Relaxed structures: I41/a HfGeO4(001) on R-3m ScAlCO(01-12)

3 cells of HfGeO4(001) on 2 of ScAlCO(01-12), with [110] along [2-1-10]; the film is strained by −0.8% and −4.6% in the plane and +2.5% along its normal. The learned potential PET-MAD placed the film on the substrate, for up to three pairs of terminations. DFT then relaxed up to 6 Å on each side of the interface, with the rest of the substrate held and the rest of the film rigid, and the same atoms of each slab alone.

The interface (32 Al, 32 C, 21 Ge, 21 Hf, 116 O and 32 Sc atoms), relaxed in r2SCAN+rVV10:
254
Lattice="-6.5369 0 0 -3.2685 -10.1924 0 0 0 56" pbc="T T F"
Al -6.537 -1.103 7.604
Al -3.268 -1.103 7.604
O -6.537 -2.882 7.696
O -3.269 -2.882 7.696
C -4.903 -0.227 8.056
C -1.635 -0.227 8.056
Sc -6.538 -8.669 8.732
Sc -3.27 -8.669 8.732
Sc -4.903 -3.59 8.744
Sc -1.635 -3.59 8.744
C -8.172 -7.254 9.383
C -4.903 -7.254 9.383
O -6.537 -4.491 9.826
O -3.268 -4.491 9.826
Al -6.538 -6.307 10.121
Al -3.27 -6.307 10.121
Al -4.902 -0.523 10.085
Al -1.634 -0.523 10.085
O -4.904 -2.354 10.399
O -1.635 -2.354 10.399
C -6.536 -9.849 10.824
C -3.268 -9.849 10.824
Sc -8.171 -8.209 11.509
Sc -4.902 -8.209 11.509
Sc -6.537 -3.212 11.52
Sc -3.269 -3.212 11.52
C -6.537 -6.608 12.153
C -3.268 -6.608 12.153
O -4.902 -3.948 12.622
O -1.634 -3.948 12.622
Al -6.537 -0.012 12.824
Al -3.268 -0.012 12.824
Al -8.171 -5.753 12.945
Al -4.903 -5.753 12.945
O -6.537 -1.812 13.163
O -3.268 -1.812 13.163
C -8.171 -9.329 13.619
C -4.903 -9.329 13.619
Sc -6.537 -7.716 14.275
Sc -3.268 -7.716 14.275
Sc -4.903 -2.62 14.275
Sc -1.634 -2.62 14.275
C -8.171 -6.104 14.932
C -4.903 -6.104 14.932
O -6.537 -3.428 15.388
O -3.269 -3.428 15.388
Al -8.171 -9.68 15.605
Al -4.903 -9.68 15.605
Al -6.537 -5.229 15.727
Al -3.269 -5.229 15.727
O -4.903 -1.288 15.945
O -1.634 -1.288 15.945
C -6.537 -8.805 16.4
C -3.268 -8.805 16.4
Sc -8.171 -7.192 17.057
Sc -4.903 -7.192 17.057
Sc -6.537 -2.096 17.057
Sc -3.268 -2.096 17.057
C -6.537 -5.58 17.713
C -3.268 -5.58 17.713
O -4.903 -2.904 18.169
O -1.634 -2.904 18.169
Al -6.537 -9.156 18.387
Al -3.269 -9.156 18.387
Al -4.903 -4.705 18.509
Al -1.634 -4.705 18.509
O -6.537 -0.764 18.726
O -3.268 -0.764 18.726
C -8.171 -8.281 19.182
C -4.903 -8.281 19.182
Sc -6.537 -6.668 19.839
Sc -3.268 -6.668 19.839
Sc -4.903 -1.572 19.839
Sc -1.634 -1.572 19.839
C -4.903 -5.056 20.495
C -1.634 -5.056 20.495
O -6.537 -2.38 20.951
O -3.268 -2.38 20.951
Al -8.171 -8.632 21.169
Al -4.903 -8.632 21.169
Al -6.537 -4.181 21.29
Al -3.268 -4.181 21.29
O -4.903 -0.24 21.508
O -1.634 -0.24 21.508
C -6.537 -7.757 21.964
C -3.269 -7.757 21.964
Sc -8.171 -6.144 22.62
Sc -4.903 -6.144 22.62
Sc -6.537 -1.048 22.62
Sc -3.269 -1.048 22.62
C -6.537 -4.532 23.277
C -3.269 -4.532 23.277
O -4.903 -1.856 23.733
O -1.634 -1.856 23.733
Al -6.535 -8.131 23.938
Al -3.272 -8.128 23.934
Al -4.909 -3.657 24.066
Al -1.633 -3.655 24.064
O -6.523 -9.928 24.311
O -3.265 -9.921 24.309
C -8.178 -7.194 24.69
C -4.903 -7.18 24.68
Sc -6.544 -5.626 25.369
Sc -3.271 -5.636 25.353
Sc -4.895 -0.586 25.453
Sc -1.603 -0.622 25.465
C -4.912 -4.056 26.084
C -1.638 -4.028 26.082
O -6.497 -1.389 26.499
Al -8.159 -7.555 26.64
Al -4.918 -7.547 26.625
O -3.262 -1.332 26.616
Al -6.532 -3.184 26.827
Al -3.279 -3.193 26.826
O -4.877 -9.308 26.917
O -8.124 -9.327 26.966
C -3.284 -6.819 27.538
C -6.551 -6.749 27.49
Sc -6.448 -9.755 28.185
Sc -3.214 -9.518 28.248
Sc -4.944 -5.328 28.235
Sc -8.244 -5.331 28.278
C -3.292 -3.583 28.816
C -6.557 -3.448 28.905
O -1.394 -0.617 28.947
Al -1.687 -2.364 29.082
Al -4.83 -2.346 29.124
O -4.849 -0.526 29.198
O -5.937 -9.022 30.281
O -2.905 -8.795 30.297
O -5.768 -5.707 30.287
O -2.251 -5.75 30.38
O -2.628 -1.944 30.603
Ge -6.056 -3.947 30.841
O -5.249 -2.279 30.867
Ge -2.61 -7.276 31.148
Ge -2.506 -0.33 31.242
Hf -2.808 -3.906 31.321
Hf -5.881 -7.293 31.428
Hf -5.734 -0.416 31.384
O -7.372 -3.658 32.001
O -7.739 -7.627 32.128
O -4.584 -4.316 32.103
O -4.015 -7.044 32.15
O -1.07 -0.664 32.154
O -3.951 -0.151 32.238
O -9.284 -9.27 33.144
O -5.637 -8.693 33.127
O -6.126 -5.99 33.136
O -2.463 -5.281 33.102
O -2.83 -2.526 33.116
O -5.713 -1.774 33.219
Hf -7.475 -8.981 34.021
Ge -7.567 -5.587 34.037
Hf -4.296 -5.558 33.956
Hf -0.987 -2.2 33.966
Ge -4.192 -8.987 34.074
Ge -4.254 -2.18 34.063
O -7.226 -4.066 34.84
O -3.978 -7.448 34.885
O -7.809 -7.107 34.89
O -4.539 -3.704 34.885
O -3.957 -0.668 34.917
O -1.262 -0.319 34.88
O -8.878 -9.162 35.79
O -6.17 -8.806 35.801
O -5.604 -5.761 35.796
O -2.893 -5.402 35.781
O -2.325 -2.372 35.789
O -6.188 -2.02 35.816
Ge -5.885 -7.285 36.62
Ge -2.617 -3.887 36.62
Ge -5.885 -0.49 36.62
Hf -2.616 -7.284 36.702
Hf -5.885 -3.887 36.702
Hf -2.616 -0.489 36.702
O -4.463 -7.626 37.572
O -7.308 -6.95 37.573
O -7.731 -4.229 37.572
O -4.04 -3.553 37.573
O -4.463 -0.831 37.572
O -0.771 -0.155 37.573
O -6.096 -9.323 38.476
O -8.943 -8.649 38.476
O -2.828 -5.926 38.476
O -5.675 -5.252 38.476
O -6.097 -2.528 38.476
O -2.406 -1.854 38.476
Hf -4.251 -8.984 39.349
Hf -7.519 -5.586 39.349
Hf -4.251 -2.189 39.349
Ge -7.519 -8.984 39.429
Ge -4.251 -5.587 39.429
Ge -0.983 -2.189 39.429
O -7.245 -7.46 40.26
O -4.523 -7.11 40.26
O -3.976 -4.063 40.26
O -1.254 -3.713 40.26
O -0.708 -0.665 40.26
O -4.523 -0.315 40.26
O -5.609 -9.158 41.147
O -2.89 -8.809 41.146
O -2.341 -5.76 41.147
O -6.158 -5.411 41.146
O -5.609 -2.363 41.147
O -2.89 -2.014 41.146
Ge -2.617 -7.285 41.976
Ge -5.885 -3.887 41.976
Ge -2.617 -0.49 41.976
Hf -5.885 -7.284 42.058
Hf -2.616 -3.887 42.058
Hf -5.885 -0.489 42.058
O -7.731 -7.626 42.929
O -4.04 -6.95 42.929
O -4.463 -4.229 42.929
O -7.308 -3.553 42.929
O -1.194 -0.831 42.929
O -4.04 -0.155 42.929
O -9.354 -9.319 43.855
O -5.686 -8.651 43.856
O -6.085 -5.921 43.855
O -2.418 -5.253 43.856
O -2.817 -2.524 43.855
O -5.686 -1.856 43.856
Hf -7.519 -8.986 44.721
Hf -4.251 -5.588 44.721
Hf -0.982 -2.191 44.721
Ge -4.251 -8.986 44.794
Ge -7.52 -5.589 44.794
Ge -4.251 -2.192 44.794
O -3.95 -7.447 45.578
O -7.828 -7.126 45.575
O -7.218 -4.05 45.578
O -4.559 -3.729 45.575
O -3.95 -0.652 45.578
O -1.291 -0.332 45.575
O -8.946 -9.199 46.604
O -6.103 -8.772 46.605
O -5.677 -5.802 46.604
O -2.834 -5.374 46.605
O -2.409 -2.404 46.604
O -6.103 -1.977 46.605
Hf -2.622 -7.288 47.325
Hf -5.891 -3.89 47.325
Hf -2.622 -0.493 47.325
Ge -5.89 -7.287 47.566
Ge -2.622 -3.89 47.566
Ge -5.89 -0.492 47.566
O -4.336 -7.408 48.367
O -7.444 -7.166 48.366
O -7.604 -4.01 48.367
O -4.176 -3.768 48.366
O -4.336 -0.613 48.367
O -0.907 -0.371 48.366

The strained slab of I41/a HfGeO4(001) alone (21 Ge, 21 Hf and 84 O atoms), relaxed in r2SCAN+rVV10:
126
Lattice="-6.5369 0 0 -3.2685 -10.1924 0 0 0 32" pbc="T T F"
O -5.764 -9.095 7.011
O -9.297 -8.914 7.011
O -2.496 -5.698 7.011
O -6.029 -5.516 7.011
O -5.764 -2.3 7.011
O -2.76 -2.119 7.011
Ge -2.628 -7.306 7.734
Ge -5.896 -3.908 7.734
Ge -2.628 -0.511 7.734
Hf -5.896 -7.306 8.003
Hf -2.628 -3.908 8.003
Hf -5.896 -0.511 8.003
O -7.75 -7.566 8.762
O -4.043 -7.046 8.762
O -4.481 -4.168 8.762
O -7.312 -3.649 8.763
O -1.212 -0.77 8.762
O -4.043 -0.251 8.762
O -9.348 -9.344 9.761
O -5.712 -8.665 9.76
O -6.08 -5.946 9.761
O -2.444 -5.268 9.76
O -2.811 -2.549 9.761
O -5.712 -1.87 9.76
Hf -7.53 -9.004 10.609
Hf -4.262 -5.607 10.609
Hf -0.993 -2.209 10.609
Ge -4.262 -9.004 10.666
Ge -7.53 -5.607 10.666
Ge -4.262 -2.209 10.666
O -3.976 -7.485 11.502
O -7.815 -7.126 11.502
O -7.245 -4.088 11.502
O -4.547 -3.728 11.502
O -3.976 -0.69 11.502
O -1.278 -0.331 11.502
O -8.874 -9.182 12.418
O -6.185 -8.827 12.417
O -5.606 -5.784 12.418
O -2.917 -5.43 12.417
O -2.338 -2.387 12.418
O -6.185 -2.032 12.417
Ge -5.895 -7.306 13.239
Ge -2.627 -3.908 13.239
Ge -5.895 -0.51 13.239
Hf -2.627 -7.305 13.321
Hf -5.895 -3.908 13.321
Hf -2.627 -0.51 13.321
O -4.473 -7.647 14.192
O -7.318 -6.971 14.192
O -7.742 -4.25 14.192
O -4.05 -3.573 14.192
O -4.473 -0.852 14.192
O -0.781 -0.176 14.192
O -6.107 -9.344 15.095
O -8.954 -8.67 15.095
O -2.838 -5.946 15.095
O -5.685 -5.272 15.095
O -6.107 -2.549 15.095
O -2.417 -1.875 15.095
Ge -7.53 -9.005 16.048
Hf -4.261 -9.004 15.968
Hf -7.529 -5.607 15.968
Ge -4.261 -5.607 16.048
Hf -4.261 -2.209 15.968
Ge -0.993 -2.21 16.048
O -7.255 -7.481 16.879
O -4.533 -7.131 16.879
O -3.987 -4.083 16.879
O -1.264 -3.733 16.879
O -0.718 -0.686 16.879
O -4.533 -0.336 16.879
O -5.62 -9.178 17.766
O -2.9 -8.83 17.765
O -2.351 -5.781 17.766
O -6.168 -5.432 17.765
O -5.62 -2.383 17.766
O -2.9 -2.035 17.765
Ge -2.627 -7.306 18.595
Ge -5.895 -3.908 18.595
Ge -2.627 -0.51 18.595
Hf -5.895 -7.305 18.677
Hf -2.627 -3.908 18.677
Hf -5.895 -0.51 18.677
O -7.742 -7.647 19.548
O -4.05 -6.971 19.548
O -4.473 -4.25 19.548
O -7.318 -3.573 19.548
O -1.205 -0.852 19.548
O -4.05 -0.176 19.548
O -9.364 -9.34 20.474
O -5.696 -8.671 20.475
O -6.095 -5.942 20.474
O -2.428 -5.274 20.475
O -2.827 -2.545 20.474
O -5.696 -1.876 20.475
Hf -7.529 -9.006 21.34
Hf -4.261 -5.609 21.34
Hf -0.993 -2.212 21.34
Ge -4.261 -9.007 21.413
Ge -7.53 -5.61 21.413
Ge -4.261 -2.212 21.413
O -3.96 -7.468 22.197
O -7.838 -7.147 22.194
O -7.229 -4.071 22.197
O -4.569 -3.75 22.194
O -3.96 -0.673 22.197
O -1.301 -0.352 22.194
O -8.956 -9.22 23.223
O -6.113 -8.793 23.224
O -5.687 -5.823 23.223
O -2.845 -5.395 23.224
O -2.419 -2.425 23.223
O -6.113 -1.998 23.224
Hf -2.632 -7.309 23.944
Hf -5.901 -3.911 23.944
Hf -2.632 -0.514 23.944
Ge -5.901 -7.308 24.185
Ge -2.632 -3.91 24.185
Ge -5.901 -0.513 24.185
O -4.346 -7.428 24.986
O -7.455 -7.186 24.985
O -7.615 -4.031 24.986
O -4.186 -3.789 24.985
O -4.346 -0.633 24.986
O -0.918 -0.392 24.985
